Relaxed structures: In0.5Ga0.5As/In0.125Al0.1875Ga0.6875As on In0.25Al0.75As(001)

Each layer is strained to the substrate's lattice, and an alloy is one quasirandom cell.

Bulk In0.125Al0.1875Ga0.6875As, strained in its (001) plane (3 Al, 16 As, 11 Ga and 2 In atoms), relaxed in r2SCAN+rVV10:
32
Lattice="8.1614 0 0 0 8.1614 0 0 0 11.2998" pbc="T T T"
Ga 4.099 0.017 0.73
Ga 8.144 0.019 0.735
Ga 4.1 4.065 0.727
Ga 8.145 4.066 0.73
As 2.041 0 2.122
As 6.121 0.012 2.146
As 2.028 4.081 2.098
As 6.135 4.068 2.122
Al 2.023 2.056 3.499
Ga 6.136 2.055 3.512
Al 2.025 6.105 3.504
Ga 6.137 6.105 3.514
As 4.087 2.131 4.835
As 8.148 2.039 4.918
As 4.079 6.028 4.858
As 0 6.122 4.941
In 4.099 0.011 6.333
Ga 8.135 0.014 6.338
Ga 4.103 4.065 6.325
Ga 8.143 4.066 6.332
As 2.044 3.986 7.682
As 1.942 0.096 7.768
As 6.122 4.08 7.772
As 6.209 8.158 7.855
Al 2.025 2.06 9.198
Ga 6.138 2.055 9.21
In 2.028 6.101 9.2
Ga 6.14 6.104 9.213
As 4.081 2.041 10.592
As 0.002 2.056 10.616
As 4.173 6.121 10.673
As 8.073 6.112 10.698

A superlattice of the two layers (5 Al, 48 As, 29 Ga and 14 In atoms), relaxed in r2SCAN:
96
Lattice="8.1614 0 0 0 8.1614 0 0 0 34.8393" pbc="T T T"
Ga 4.095 4.099 0.665
Ga 8.142 4.104 0.661
Ga 4.101 8.138 0.692
In 8.143 8.145 0.729
As 2.039 4.089 2.015
As 6.116 4.158 2.091
As 2.159 0.001 2.151
As 6.004 8.073 2.226
Ga 6.077 6.073 3.642
In 2.089 2.09 3.688
In 6.082 2.078 3.689
In 2.078 6.08 3.691
As 8.041 6.116 5.094
As 0.005 2.034 5.228
As 4.198 6.012 5.222
As 4.086 2.15 5.357
Ga 4.126 4.123 6.781
In 8.124 4.118 6.767
In 4.119 8.122 6.778
In 8.114 8.113 6.772
As 2.145 4.189 8.212
As 6.021 4.085 8.33
As 2.036 8.052 8.331
As 6.117 0.005 8.45
In 2.076 2.077 9.761
Ga 6.082 2.082 9.78
Ga 2.079 6.08 9.756
Ga 6.089 6.089 9.766
As 0.002 6.011 11.093
As 8.056 2.156 11.204
As 4.086 6.114 11.211
As 4.185 2.043 11.323
Ga 8.12 4.123 12.647
In 8.125 8.128 12.622
Ga 4.114 4.116 12.666
Ga 4.124 8.123 12.659
As 2.032 4.086 13.981
As 2.134 0.003 14.051
As 6.12 4.195 14.115
As 6.035 8.048 14.185
In 2.061 2.062 15.625
In 6.101 2.057 15.632
In 2.057 6.106 15.624
Ga 6.098 6.106 15.672
As 8.079 6.129 17.131
As 0.001 2.031 17.214
As 4.156 6.105 17.181
As 4.08 2.053 17.267
Ga 8.147 4.1 18.537
Ga 4.09 4.101 18.614
Ga 4.09 8.141 18.593
Ga 8.147 8.141 18.575
As 2.005 4.103 19.956
As 6.15 4.092 19.968
As 2.033 8.138 19.984
As 6.124 8.147 19.995
Al 2.015 2.057 21.339
Ga 6.142 2.055 21.342
Al 2.017 6.104 21.385
Ga 6.144 6.103 21.389
As 4.088 2.129 22.674
As 4.08 6.027 22.728
As 8.146 2.038 22.768
As 8.16 6.122 22.82
In 4.1 0.017 24.197
Ga 8.134 0.019 24.203
Ga 4.105 4.057 24.186
Ga 8.142 4.06 24.196
As 2.044 3.981 25.548
As 1.939 0.098 25.637
As 6.124 4.076 25.639
As 6.212 8.16 25.724
Al 2.02 2.059 27.068
Ga 6.143 2.056 27.081
In 2.023 6.098 27.07
Ga 6.146 6.102 27.088
As 4.08 2.037 28.447
As 0.004 2.065 28.501
As 4.173 6.127 28.539
As 8.076 6.103 28.592
Ga 4.1 0.025 29.9
Ga 8.147 0.025 29.915
Ga 4.1 4.059 29.874
Ga 8.146 4.06 29.949
As 2.047 0.012 31.3
As 6.119 0.025 31.321
As 2.072 4.07 31.286
As 6.093 4.057 31.309
Al 2.062 2.052 32.708
Ga 6.102 2.051 32.724
Al 2.06 6.111 32.664
Ga 6.102 6.112 32.673
As 0.002 6.046 34.012
As 4.09 2.031 34.141
As 8.156 2.12 34.063
As 4.08 6.128 34.09
